Relaxed structures from a DFT study of Nb at the coincidence interface of Mo(110) with N-terminated TiN(111)

They can include metastable forms and reference structures, such as a clean host or a free molecule. Learned potentials proposed many of the starting structures, and made any amorphous part.

A slab (Mo83N52NbTi39), relaxed in r2SCAN with the first 40 atoms held:
175
Lattice="7.2762 2.5725 0 -1.819 12.8626 0 0 0 32.88" pbc="T T F"
Ti 1.447 0.794 12.41
Ti 2.827 3.326 12.444
Ti 5.783 3.336 12.438
Ti 1.125 11.125 12.406
Ti 4.052 11.103 12.439
Ti 2.544 13.684 12.387
Ti 5.472 13.695 12.376
Ti -0.108 3.313 12.483
Ti 4.223 5.902 12.506
Ti -0.28 8.522 12.495
Ti 5.615 8.504 12.55
Ti 1.272 5.947 12.568
Ti 2.655 8.497 12.605
N 1.364 2.379 13.618
N 4.292 2.438 13.577
N 1.12 12.862 13.637
N 5.439 15.36 13.578
N 2.763 4.922 13.72
N 5.657 4.893 13.733
N -0.326 10.363 13.742
N 4.077 12.933 13.737
N -0.099 4.889 13.768
N 4.308 7.502 13.803
N 2.532 10.395 13.789
N 5.403 10.395 13.829
N 1.118 7.726 13.937
Mo 1.327 3.854 15.044
Mo 4.039 3.883 15.068
Mo 5.771 6.43 15.09
Mo 2.882 6.502 15.072
Mo 1.113 11.383 15.127
Mo 5.624 13.909 15.115
Mo 2.06 1.147 15.241
Mo 6.667 3.719 15.226
Mo -0.511 8.806 15.199
Mo 3.935 11.397 15.161
Mo 2.918 13.994 15.183
Mo 0.17 6.25 15.302
Mo 4.79 8.903 15.285
Mo 2.164 9.014 15.379
Nb 4.118 9.33 5.45
N 4.164 7.702 6.445
N 2.695 10.146 6.428
N 5.531 10.163 6.435
N 1.376 2.515 6.51
N 4.315 2.511 6.501
N 5.706 5.111 6.534
N -0.288 10.162 6.543
N 1.118 12.757 6.502
N 4.045 12.753 6.514
N 5.442 15.352 6.496
N -0.176 5.085 6.569
N 2.77 5.115 6.557
N 1.229 7.629 6.588
Ti -0.087 1.621 7.303
Ti 2.845 1.626 7.295
Ti 4.246 4.198 7.333
Ti -0.382 11.915 7.316
Ti 2.553 11.947 7.346
Ti 3.958 14.5 7.301
Ti 1.319 4.189 7.356
Ti -0.199 6.742 7.432
Ti 5.679 6.746 7.4
Ti 2.686 6.752 7.43
Ti 1.135 9.325 7.42
Ti 5.492 11.947 7.371
Ti 4.134 9.34 7.864
N 1.432 0.787 8.775
N -0.123 3.375 8.831
N 2.819 3.375 8.812
N 5.765 3.366 8.788
N 1.181 11.041 8.81
N 2.557 13.631 8.767
N 5.502 13.624 8.785
N 1.285 5.942 8.86
N 4.218 5.959 8.86
N -0.248 8.483 8.851
N 2.682 8.484 8.925
N 5.638 8.498 8.91
N 4.102 11.066 8.874
Ti 1.364 2.471 9.964
Ti 4.313 2.476 9.96
Ti 5.7 5.04 9.992
Ti 2.765 5.053 10.027
Ti -0.297 10.211 10.013
Ti 1.1 12.775 9.97
Ti 4.036 12.762 9.983
Ti 5.441 15.343 9.958
Ti -0.172 5.078 10.071
Ti 1.266 7.648 10.117
Ti 2.624 10.212 10.1
Ti 5.623 10.221 10.125
Ti 4.182 7.62 10.158
N -0.068 1.628 11.192
N 2.87 1.641 11.17
N 4.269 4.199 11.222
N -0.347 11.938 11.177
N 2.586 11.948 11.222
N 3.991 14.504 11.167
N 1.324 4.201 11.268
N -0.198 6.778 11.35
N 2.727 6.765 11.35
N 5.679 6.761 11.311
N 1.187 9.36 11.315
N 4.123 9.355 11.35
N 5.53 11.945 11.258
Mo 2.979 2.503 17.338
Mo 5.727 2.485 17.34
Mo 0.257 2.508 17.375
Mo 2.097 5.071 17.389
Mo 4.806 5.088 17.384
Mo -0.625 12.753 17.374
Mo 2.093 12.759 17.407
Mo 4.814 12.759 17.417
Mo -0.647 5.045 17.468
Mo 1.175 7.62 17.495
Mo 3.906 7.616 17.484
Mo 0.253 10.204 17.454
Mo 2.999 10.225 17.52
Mo 5.717 10.212 17.494
Mo 2.08 1.2 19.627
Mo 1.198 3.765 19.638
Mo 3.92 3.769 19.626
Mo 6.639 3.771 19.619
Mo 2.974 14.064 19.646
Mo 0.272 6.331 19.682
Mo 3.005 6.335 19.664
Mo 5.736 6.33 19.655
Mo -0.662 8.91 19.678
Mo 2.075 8.915 19.695
Mo 4.814 8.905 19.697
Mo -1.582 11.496 19.653
Mo 1.143 11.493 19.663
Mo 3.879 11.497 19.679
Mo 0.256 2.476 21.861
Mo 2.979 2.48 21.877
Mo 5.705 2.473 21.883
Mo -0.642 5.047 21.89
Mo 2.088 5.038 21.887
Mo 4.809 5.047 21.866
Mo 1.176 7.621 21.896
Mo 3.905 7.619 21.898
Mo 0.262 10.21 21.884
Mo 2.991 10.2 21.888
Mo 5.719 10.208 21.902
Mo -0.657 12.779 21.865
Mo 2.081 12.795 21.882
Mo 4.811 12.783 21.887
Mo 2.101 1.179 24.101
Mo 1.187 3.767 24.11
Mo 3.933 3.752 24.127
Mo 6.636 3.781 24.051
Mo 0.263 6.335 24.139
Mo 2.997 6.335 24.14
Mo 5.739 6.335 24.15
Mo -0.667 8.906 24.117
Mo 4.802 8.905 24.145
Mo -1.581 11.516 24.124
Mo 1.154 11.476 24.061
Mo 3.861 11.501 24.133
Mo 2.989 14.059 24.147
Mo 2.059 8.91 24.156
Mo 0.348 2.419 26.228
Mo 3.058 2.556 26.186
Mo 2.106 5.05 26.235
Mo 4.87 5.04 26.211
Mo 0.159 10.239 26.238
Mo 2.92 10.205 26.215
Mo 5.688 10.187 26.237
Mo 4.733 12.666 26.204
Mo -0.639 5.037 26.26
Mo 1.163 7.629 26.259
Mo 3.901 7.619 26.258
Mo 0.584 12.739 26.4
Mo 5.349 15.361 26.408

A slab (Mo82N52NbTi39), relaxed in r2SCAN with the first 40 atoms held:
174
Lattice="7.2762 2.5725 0 -1.819 12.8626 0 0 0 32.88" pbc="T T F"
Ti 1.447 0.794 12.41
Ti 2.827 3.326 12.444
Ti 5.783 3.336 12.438
Ti 1.125 11.125 12.406
Ti 4.052 11.103 12.439
Ti 2.544 13.684 12.387
Ti 5.472 13.695 12.376
Ti -0.108 3.313 12.483
Ti 4.223 5.902 12.506
Ti -0.28 8.522 12.495
Ti 5.615 8.504 12.55
Ti 1.272 5.947 12.568
Ti 2.655 8.497 12.605
N 1.364 2.379 13.618
N 4.292 2.438 13.577
N 1.12 12.862 13.637
N 5.439 15.36 13.578
N 2.763 4.922 13.72
N 5.657 4.893 13.733
N -0.326 10.363 13.742
N 4.077 12.933 13.737
N -0.099 4.889 13.768
N 4.308 7.502 13.803
N 2.532 10.395 13.789
N 5.403 10.395 13.829
N 1.118 7.726 13.937
Mo 1.327 3.854 15.044
Mo 4.039 3.883 15.068
Mo 5.771 6.43 15.09
Mo 2.882 6.502 15.072
Mo 1.113 11.383 15.127
Mo 5.624 13.909 15.115
Mo 2.06 1.147 15.241
Mo 6.667 3.719 15.226
Mo -0.511 8.806 15.199
Mo 3.935 11.397 15.161
Mo 2.918 13.994 15.183
Mo 0.17 6.25 15.302
Mo 4.79 8.903 15.285
Mo 2.164 9.014 15.379
N 1.363 2.516 6.519
N 4.303 2.508 6.507
N 5.698 5.094 6.539
N -0.303 10.194 6.533
N 1.09 12.778 6.503
N 4.032 12.771 6.515
N 5.425 15.36 6.5
N -0.176 5.085 6.577
N 2.76 5.092 6.558
N 1.231 7.635 6.587
N 4.165 7.645 6.587
N 2.636 10.193 6.556
N 5.572 10.198 6.574
Ti -0.105 1.63 7.283
Ti 2.834 1.625 7.273
Ti 1.299 4.21 7.331
Ti 4.235 4.208 7.304
Ti -0.384 11.911 7.28
Ti 2.557 11.912 7.297
Ti 5.499 11.915 7.321
Ti 3.953 14.485 7.274
Ti -0.235 6.781 7.385
Ti 2.702 6.784 7.379
Ti 5.639 6.787 7.36
Ti 1.163 9.346 7.35
Ti 4.104 9.349 7.372
N 1.432 0.797 8.808
N 2.82 3.378 8.849
N 5.766 3.375 8.823
N 1.159 11.055 8.845
N 2.554 13.647 8.806
N 5.497 13.635 8.82
N -0.118 3.372 8.877
N 1.287 5.933 8.917
N 4.218 5.938 8.902
N -0.246 8.485 8.899
N 2.691 8.492 8.92
N 5.625 8.498 8.921
N 4.093 11.053 8.874
Ti 1.372 2.464 9.945
Ti 5.439 15.339 9.95
Ti 4.321 2.474 9.951
Ti 5.705 5.049 9.968
Ti 2.76 5.056 10.002
Ti -0.304 10.202 9.985
Ti 2.642 10.196 10.017
Ti 5.59 10.205 10.049
Ti 1.106 12.769 9.954
Ti 4.034 12.773 9.964
Ti -0.167 5.067 10.06
Ti 1.248 7.635 10.095
Ti 4.176 7.643 10.088
N -0.066 1.634 11.197
N 2.874 1.64 11.173
N 4.273 4.204 11.227
N -0.345 11.934 11.176
N 2.589 11.936 11.207
N 5.526 11.935 11.243
N 3.993 14.505 11.169
N 1.329 4.203 11.272
N -0.212 6.778 11.333
N 2.728 6.773 11.337
N 5.67 6.769 11.3
N 1.194 9.359 11.295
N 4.12 9.353 11.33
Mo 2.981 2.506 17.339
Mo 5.728 2.489 17.338
Mo 0.259 2.512 17.373
Mo 2.099 5.074 17.387
Mo 4.807 5.092 17.384
Mo -0.624 12.755 17.374
Mo 2.094 12.762 17.406
Mo 4.815 12.762 17.417
Mo -0.646 5.049 17.469
Mo 1.175 7.623 17.494
Mo 3.907 7.619 17.484
Mo 0.253 10.207 17.452
Mo 2.999 10.229 17.519
Mo 5.718 10.215 17.491
Mo 2.083 1.206 19.623
Mo 1.199 3.772 19.638
Mo 3.921 3.774 19.623
Mo 6.641 3.777 19.617
Mo -1.579 11.502 19.65
Mo 2.977 14.068 19.647
Mo 0.273 6.336 19.68
Mo 3.006 6.343 19.666
Mo 5.737 6.336 19.652
Mo -0.659 8.916 19.681
Mo 2.077 8.921 19.697
Mo 4.815 8.912 19.698
Mo 1.145 11.498 19.664
Mo 3.882 11.501 19.679
Mo 0.259 2.484 21.853
Mo 2.982 2.488 21.875
Mo 5.707 2.481 21.878
Mo 2.091 5.046 21.884
Mo -0.639 5.059 21.892
Mo 4.812 5.056 21.864
Mo 1.182 7.632 21.901
Mo 3.908 7.628 21.898
Mo 0.264 10.219 21.887
Mo 2.993 10.208 21.889
Mo 5.724 10.214 21.901
Mo -0.655 12.787 21.865
Mo 2.083 12.802 21.878
Mo 4.812 12.79 21.889
Mo 6.638 3.795 24.046
Mo 2.107 1.195 24.09
Mo 1.188 3.775 24.105
Mo 3.937 3.762 24.124
Mo 0.265 6.338 24.134
Mo 2.997 6.341 24.136
Mo 5.745 6.343 24.14
Mo -0.666 8.912 24.113
Mo -1.575 11.534 24.115
Mo 1.162 11.484 24.072
Mo 3.869 11.512 24.116
Mo 2.995 14.074 24.148
Mo 2.057 8.916 24.155
Mo 4.794 8.919 24.157
Mo 0.342 2.428 26.223
Mo 3.057 2.564 26.183
Mo 2.097 5.044 26.232
Mo 4.862 5.057 26.212
Mo 5.709 10.193 26.237
Mo 0.116 10.253 26.245
Mo 4.732 12.69 26.193
Mo -0.624 5.041 26.262
Mo 1.177 7.646 26.259
Mo 3.919 7.586 26.261
Nb 2.903 10.234 26.344
Mo 7.11 2.517 26.403
Mo 0.523 12.75 26.398

A slab (Mo82N52NbTi39), relaxed in r2SCAN with the first 40 atoms held:
174
Lattice="7.2762 2.5725 0 -1.819 12.8626 0 0 0 32.88" pbc="T T F"
Ti 1.447 0.794 12.41
Ti 2.827 3.326 12.444
Ti 5.783 3.336 12.438
Ti 1.125 11.125 12.406
Ti 4.052 11.103 12.439
Ti 2.544 13.684 12.387
Ti 5.472 13.695 12.376
Ti -0.108 3.313 12.483
Ti 4.223 5.902 12.506
Ti -0.28 8.522 12.495
Ti 5.615 8.504 12.55
Ti 1.272 5.947 12.568
Ti 2.655 8.497 12.605
N 1.364 2.379 13.618
N 4.292 2.438 13.577
N 1.12 12.862 13.637
N 5.439 15.36 13.578
N 2.763 4.922 13.72
N 5.657 4.893 13.733
N -0.326 10.363 13.742
N 4.077 12.933 13.737
N -0.099 4.889 13.768
N 4.308 7.502 13.803
N 2.532 10.395 13.789
N 5.403 10.395 13.829
N 1.118 7.726 13.937
Mo 1.327 3.854 15.044
Mo 4.039 3.883 15.068
Mo 5.771 6.43 15.09
Mo 2.882 6.502 15.072
Mo 1.113 11.383 15.127
Mo 5.624 13.909 15.115
Mo 2.06 1.147 15.241
Mo 6.667 3.719 15.226
Mo -0.511 8.806 15.199
Mo 3.935 11.397 15.161
Mo 2.918 13.994 15.183
Mo 0.17 6.25 15.302
Mo 4.79 8.903 15.285
Mo 2.164 9.014 15.379
Nb 2.566 13.646 5.41
N 4.344 2.392 6.366
N 1.193 12.826 6.377
N 3.953 12.842 6.378
N 1.414 2.496 6.55
N 2.788 5.075 6.544
N 5.697 5.068 6.515
N -0.307 10.221 6.531
N 5.445 15.336 6.549
N -0.169 5.08 6.555
N 1.238 7.638 6.566
N 4.172 7.647 6.565
N 2.647 10.233 6.595
N 5.575 10.228 6.562
Ti -0.108 1.654 7.311
Ti 1.295 4.237 7.354
Ti 4.234 4.247 7.362
Ti -0.223 6.775 7.392
Ti 2.713 6.785 7.389
Ti 5.643 6.784 7.365
Ti 1.165 9.318 7.375
Ti 4.13 9.323 7.399
Ti -0.362 11.903 7.36
Ti 5.543 11.89 7.373
Ti 2.753 1.716 7.557
Ti 2.602 11.783 7.581
Ti 4.087 14.555 7.609
N 1.45 0.781 8.786
N -0.115 3.362 8.841
N 2.842 3.362 8.798
N 5.772 3.369 8.777
N 4.22 5.919 8.841
N -0.256 8.502 8.838
N 1.151 11.074 8.812
N 4.092 11.077 8.831
N 5.503 13.639 8.775
N 2.567 13.65 8.826
N 1.282 5.922 8.87
N 2.686 8.487 8.885
N 5.615 8.498 8.876
Ti 1.366 2.496 9.992
Ti 4.335 2.476 10.029
Ti 2.749 5.029 10.007
Ti 5.713 5.033 9.981
Ti -0.304 10.222 9.992
Ti -1.794 12.817 9.994
Ti 1.139 12.795 10.023
Ti 4.039 12.788 10.034
Ti -0.182 5.068 10.069
Ti 1.238 7.622 10.098
Ti 4.165 7.619 10.086
Ti 2.643 10.171 10.065
Ti 5.572 10.204 10.059
N -0.07 1.647 11.222
N 2.87 1.65 11.195
N 4.27 4.212 11.23
N -0.334 11.934 11.196
N 2.597 11.929 11.225
N 5.538 11.93 11.247
N 4.013 14.518 11.191
N 1.32 4.21 11.279
N -0.221 6.777 11.325
N 2.721 6.767 11.327
N 5.665 6.766 11.293
N 4.119 9.336 11.333
N 1.187 9.351 11.3
Mo 2.978 2.505 17.338
Mo 5.727 2.486 17.34
Mo 0.256 2.51 17.375
Mo 2.1 5.072 17.385
Mo 4.804 5.093 17.381
Mo -0.624 12.75 17.379
Mo 2.092 12.758 17.41
Mo 4.813 12.76 17.421
Mo -0.649 5.05 17.475
Mo 1.175 7.624 17.5
Mo 3.906 7.618 17.481
Mo 0.252 10.205 17.453
Mo 2.995 10.228 17.521
Mo 5.716 10.216 17.491
Mo 2.08 1.201 19.619
Mo 1.195 3.762 19.639
Mo 3.922 3.765 19.624
Mo 6.638 3.774 19.612
Mo -1.579 11.5 19.649
Mo 2.975 14.062 19.643
Mo 0.27 6.332 19.673
Mo 2.997 6.341 19.669
Mo 5.732 6.334 19.652
Mo -0.662 8.917 19.683
Mo 2.072 8.923 19.701
Mo 4.808 8.918 19.7
Mo 1.146 11.498 19.671
Mo 3.881 11.5 19.68
Mo 0.266 2.473 21.856
Mo 2.989 2.481 21.873
Mo 5.706 2.478 21.886
Mo 2.093 5.047 21.868
Mo 4.816 5.05 21.861
Mo -0.637 5.057 21.873
Mo 1.181 7.641 21.905
Mo 3.906 7.629 21.89
Mo 0.257 10.224 21.902
Mo 2.985 10.211 21.909
Mo 5.721 10.205 21.892
Mo -0.662 12.785 21.876
Mo 2.067 12.789 21.889
Mo 4.793 12.776 21.895
Mo 2.09 1.185 24.122
Mo 1.166 3.761 24.096
Mo 3.891 3.768 24.12
Mo 6.605 3.766 24.108
Mo 0.283 6.345 24.121
Mo 3 6.339 24.124
Mo 5.731 6.344 24.098
Mo -0.646 8.927 24.125
Mo 4.794 8.931 24.135
Mo -1.573 11.481 24.119
Mo 1.171 11.482 24.133
Mo 3.88 11.501 24.132
Mo 2.973 14.05 24.14
Mo 2.087 8.928 24.154
Mo 0.263 2.499 26.234
Mo 5.764 2.517 26.2
Mo 2.981 2.566 26.209
Mo -0.643 5.044 26.236
Mo 2.086 5.016 26.242
Mo 4.814 5.098 26.242
Mo 3.913 7.548 26.214
Mo 1.126 7.599 26.204
Mo 0.142 10.218 26.19
Mo 5.765 10.161 26.202
Mo -0.71 12.817 26.2
Mo 4.907 12.761 26.189

A slab (Mo82N52NbTi39), relaxed in r2SCAN with the first 40 atoms held:
174
Lattice="7.2762 2.5725 0 -1.819 12.8626 0 0 0 32.88" pbc="T T F"
Ti 1.447 0.794 12.41
Ti 2.827 3.326 12.444
Ti 5.783 3.336 12.438
Ti 1.125 11.125 12.406
Ti 4.052 11.103 12.439
Ti 2.544 13.684 12.387
Ti 5.472 13.695 12.376
Ti -0.108 3.313 12.483
Ti 4.223 5.902 12.506
Ti -0.28 8.522 12.495
Ti 5.615 8.504 12.55
Ti 1.272 5.947 12.568
Ti 2.655 8.497 12.605
N 1.364 2.379 13.618
N 4.292 2.438 13.577
N 1.12 12.862 13.637
N 5.439 15.36 13.578
N 2.763 4.922 13.72
N 5.657 4.893 13.733
N -0.326 10.363 13.742
N 4.077 12.933 13.737
N -0.099 4.889 13.768
N 4.308 7.502 13.803
N 2.532 10.395 13.789
N 5.403 10.395 13.829
N 1.118 7.726 13.937
Mo 1.327 3.854 15.044
Mo 4.039 3.883 15.068
Mo 5.771 6.43 15.09
Mo 2.882 6.502 15.072
Mo 1.113 11.383 15.127
Mo 5.624 13.909 15.115
Mo 2.06 1.147 15.241
Mo 6.667 3.719 15.226
Mo -0.511 8.806 15.199
Mo 3.935 11.397 15.161
Mo 2.918 13.994 15.183
Mo 0.17 6.25 15.302
Mo 4.79 8.903 15.285
Mo 2.164 9.014 15.379
N 1.363 2.517 6.519
N 4.303 2.508 6.507
N 5.698 5.094 6.538
N -0.303 10.194 6.533
N 1.09 12.778 6.503
N 4.032 12.771 6.515
N 5.425 15.36 6.5
N -0.176 5.085 6.577
N 2.76 5.092 6.558
N 1.231 7.635 6.587
N 4.165 7.645 6.587
N 2.636 10.193 6.555
N 5.572 10.198 6.574
Ti -0.104 1.63 7.282
Ti 2.834 1.625 7.273
Ti 1.299 4.21 7.331
Ti 4.235 4.208 7.304
Ti -0.384 11.911 7.28
Ti 2.557 11.912 7.297
Ti 5.499 11.915 7.321
Ti 3.953 14.485 7.273
Ti -0.235 6.781 7.384
Ti 2.702 6.784 7.379
Ti 5.639 6.787 7.359
Ti 1.163 9.346 7.35
Ti 4.104 9.35 7.372
N 1.431 0.797 8.807
N 2.82 3.378 8.849
N 5.766 3.375 8.822
N 1.159 11.055 8.845
N 2.554 13.647 8.806
N 5.497 13.635 8.82
N -0.118 3.372 8.877
N 1.287 5.933 8.917
N 4.218 5.938 8.901
N -0.246 8.485 8.899
N 2.691 8.492 8.92
N 5.625 8.498 8.921
N 4.093 11.053 8.873
Ti 1.372 2.464 9.945
Ti 5.439 15.339 9.949
Ti 4.321 2.474 9.951
Ti 5.705 5.049 9.968
Ti 2.761 5.056 10.002
Ti -0.304 10.202 9.984
Ti 2.642 10.196 10.017
Ti 5.59 10.205 10.049
Ti 1.106 12.769 9.954
Ti 4.034 12.773 9.965
Ti -0.167 5.067 10.06
Ti 1.248 7.635 10.094
Ti 4.176 7.643 10.088
N -0.066 1.634 11.196
N 2.874 1.641 11.173
N 4.273 4.204 11.227
N -0.345 11.934 11.176
N 2.589 11.936 11.207
N 5.526 11.935 11.243
N 3.993 14.505 11.169
N 1.328 4.203 11.272
N -0.211 6.778 11.333
N 2.729 6.773 11.337
N 5.67 6.769 11.3
N 1.194 9.359 11.295
N 4.12 9.353 11.33
Mo 2.981 2.505 17.34
Mo 5.728 2.488 17.342
Mo 0.259 2.511 17.373
Mo 2.099 5.073 17.386
Mo 4.808 5.087 17.386
Mo -0.624 12.756 17.379
Mo 2.094 12.763 17.408
Mo 4.815 12.762 17.418
Mo -0.646 5.046 17.468
Mo 1.176 7.623 17.493
Mo 3.909 7.618 17.482
Mo 0.253 10.207 17.451
Mo 2.998 10.23 17.521
Mo 5.719 10.214 17.489
Mo 2.079 1.206 19.626
Mo 1.2 3.766 19.64
Mo 3.919 3.772 19.622
Mo 6.638 3.77 19.625
Mo 2.976 14.068 19.648
Mo 0.273 6.335 19.679
Mo 3.006 6.338 19.661
Mo 5.738 6.333 19.654
Mo -0.661 8.918 19.68
Mo 2.077 8.92 19.692
Mo 4.815 8.912 19.694
Mo -1.579 11.497 19.651
Mo 1.146 11.502 19.668
Mo 3.884 11.5 19.676
Mo 0.26 2.486 21.859
Mo 2.991 2.477 21.894
Mo 5.712 2.484 21.88
Mo 2.086 5.045 21.881
Mo -0.641 5.054 21.885
Mo 4.811 5.053 21.862
Mo 1.181 7.625 21.891
Mo 3.907 7.625 21.892
Mo 0.263 10.212 21.881
Mo 2.993 10.205 21.884
Mo 5.725 10.212 21.897
Mo -0.655 12.785 21.865
Mo 2.079 12.798 21.881
Mo 4.804 12.797 21.903
Mo 6.629 3.784 24.044
Mo 2.064 1.19 24.112
Mo 1.177 3.781 24.105
Mo 3.912 3.782 24.125
Mo 0.266 6.342 24.134
Mo 2.999 6.342 24.134
Mo 5.738 6.344 24.143
Mo -0.652 8.906 24.111
Mo 4.807 8.912 24.138
Mo -1.542 11.515 24.131
Mo 1.166 11.484 24.054
Mo 3.886 11.484 24.132
Mo 2.067 8.915 24.15
Nb 2.991 14.066 24.304
Mo 0.327 2.439 26.241
Mo 2.98 2.613 26.227
Mo 4.883 5.038 26.204
Mo 0.19 10.239 26.247
Mo 2.917 10.22 26.208
Mo 4.818 12.631 26.242
Mo -0.647 5.05 26.259
Mo 2.098 5.066 26.251
Mo 1.179 7.632 26.258
Mo 3.905 7.626 26.253
Mo 5.704 10.188 26.253
Mo 0.571 12.757 26.415
Mo 5.375 15.361 26.421

A slab (Mo82N52NbTi39), relaxed in r2SCAN with the first 40 atoms held:
174
Lattice="7.2762 2.5725 0 -1.819 12.8626 0 0 0 32.88" pbc="T T F"
Ti 1.447 0.794 12.41
Ti 2.827 3.326 12.444
Ti 5.783 3.336 12.438
Ti 1.125 11.125 12.406
Ti 4.052 11.103 12.439
Ti 2.544 13.684 12.387
Ti 5.472 13.695 12.376
Ti -0.108 3.313 12.483
Ti 4.223 5.902 12.506
Ti -0.28 8.522 12.495
Ti 5.615 8.504 12.55
Ti 1.272 5.947 12.568
Ti 2.655 8.497 12.605
N 1.364 2.379 13.618
N 4.292 2.438 13.577
N 1.12 12.862 13.637
N 5.439 15.36 13.578
N 2.763 4.922 13.72
N 5.657 4.893 13.733
N -0.326 10.363 13.742
N 4.077 12.933 13.737
N -0.099 4.889 13.768
N 4.308 7.502 13.803
N 2.532 10.395 13.789
N 5.403 10.395 13.829
N 1.118 7.726 13.937
Mo 1.327 3.854 15.044
Mo 4.039 3.883 15.068
Mo 5.771 6.43 15.09
Mo 2.882 6.502 15.072
Mo 1.113 11.383 15.127
Mo 5.624 13.909 15.115
Mo 2.06 1.147 15.241
Mo 6.667 3.719 15.226
Mo -0.511 8.806 15.199
Mo 3.935 11.397 15.161
Mo 2.918 13.994 15.183
Mo 0.17 6.25 15.302
Mo 4.79 8.903 15.285
Mo 2.164 9.014 15.379
N 1.363 2.516 6.519
N 4.303 2.508 6.507
N 5.698 5.094 6.538
N -0.303 10.194 6.533
N 1.09 12.778 6.503
N 4.032 12.771 6.515
N 5.425 15.36 6.5
N -0.176 5.085 6.577
N 2.76 5.092 6.558
N 1.231 7.635 6.587
N 4.165 7.645 6.587
N 2.636 10.193 6.555
N 5.572 10.198 6.574
Ti -0.105 1.63 7.283
Ti 2.834 1.625 7.273
Ti 1.299 4.21 7.331
Ti 4.235 4.208 7.304
Ti -0.384 11.911 7.28
Ti 2.557 11.912 7.297
Ti 5.499 11.915 7.321
Ti 3.953 14.485 7.274
Ti -0.235 6.782 7.384
Ti 2.702 6.784 7.379
Ti 5.639 6.787 7.36
Ti 1.163 9.346 7.35
Ti 4.104 9.349 7.372
N 1.431 0.797 8.807
N 2.82 3.378 8.849
N 5.766 3.375 8.822
N 1.159 11.055 8.845
N 2.554 13.647 8.806
N 5.497 13.635 8.82
N -0.118 3.372 8.877
N 1.287 5.933 8.917
N 4.218 5.938 8.901
N -0.246 8.485 8.899
N 2.691 8.492 8.92
N 5.624 8.498 8.921
N 4.093 11.053 8.873
Ti 1.372 2.464 9.945
Ti 5.439 15.339 9.949
Ti 4.321 2.475 9.951
Ti 5.705 5.049 9.968
Ti 2.76 5.056 10.002
Ti -0.304 10.202 9.984
Ti 2.642 10.196 10.017
Ti 5.59 10.205 10.049
Ti 1.106 12.769 9.954
Ti 4.034 12.773 9.964
Ti -0.167 5.067 10.06
Ti 1.248 7.635 10.094
Ti 4.177 7.643 10.088
N -0.066 1.634 11.196
N 2.874 1.64 11.173
N 4.272 4.204 11.227
N -0.345 11.934 11.176
N 2.589 11.936 11.207
N 5.526 11.935 11.243
N 3.993 14.505 11.169
N 1.329 4.203 11.272
N -0.211 6.778 11.333
N 2.728 6.773 11.337
N 5.67 6.769 11.3
N 1.194 9.359 11.294
N 4.12 9.353 11.329
Mo 2.981 2.508 17.338
Mo 5.728 2.491 17.339
Mo 0.259 2.514 17.373
Mo 2.099 5.076 17.387
Mo 4.807 5.093 17.384
Mo -0.623 12.757 17.374
Mo 2.094 12.764 17.405
Mo 4.815 12.763 17.417
Mo -0.646 5.051 17.47
Mo 1.176 7.625 17.495
Mo 3.909 7.62 17.482
Mo 0.253 10.208 17.451
Mo 2.999 10.23 17.52
Mo 5.719 10.216 17.491
Mo 2.082 1.21 19.624
Mo 1.2 3.775 19.638
Mo 3.921 3.779 19.622
Mo 6.641 3.78 19.618
Mo 2.977 14.072 19.645
Mo 0.273 6.34 19.682
Mo 3.007 6.345 19.665
Mo 5.739 6.339 19.655
Mo -0.659 8.92 19.681
Mo 2.078 8.921 19.692
Mo 4.817 8.916 19.701
Mo -1.579 11.503 19.651
Mo 1.146 11.501 19.666
Mo 3.884 11.503 19.679
Mo 0.262 2.49 21.861
Mo 2.982 2.493 21.874
Mo 5.706 2.491 21.87
Mo -0.635 5.061 21.893
Mo 2.094 5.052 21.885
Mo 4.813 5.064 21.863
Mo 1.18 7.638 21.902
Mo 3.912 7.634 21.899
Mo 0.267 10.218 21.884
Mo 2.998 10.214 21.893
Mo 5.725 10.219 21.904
Mo -0.655 12.789 21.866
Mo 2.079 12.806 21.875
Mo 4.813 12.796 21.884
Mo 6.641 3.801 24.037
Mo 2.103 1.187 24.102
Mo 1.202 3.783 24.115
Mo 3.941 3.771 24.12
Mo 0.272 6.351 24.139
Mo 3.005 6.353 24.142
Mo -0.677 8.936 24.143
Mo 4.81 8.92 24.149
Mo -1.582 11.524 24.1
Mo 1.155 11.493 24.066
Mo 3.858 11.504 24.117
Mo 2.998 14.076 24.143
Mo 5.752 6.351 24.152
Mo 2.064 8.919 24.152
Mo 0.389 2.451 26.231
Mo 3.126 2.557 26.184
Mo 2.115 5.075 26.233
Mo 4.885 5.056 26.21
Mo 2.924 10.205 26.216
Mo 5.709 10.192 26.24
Mo 0.194 10.276 26.236
Mo -0.628 5.066 26.264
Mo 1.178 7.646 26.262
Mo 3.908 7.624 26.261
Nb 4.619 12.747 26.287
Mo 7.18 2.57 26.373
Mo 0.656 12.785 26.398
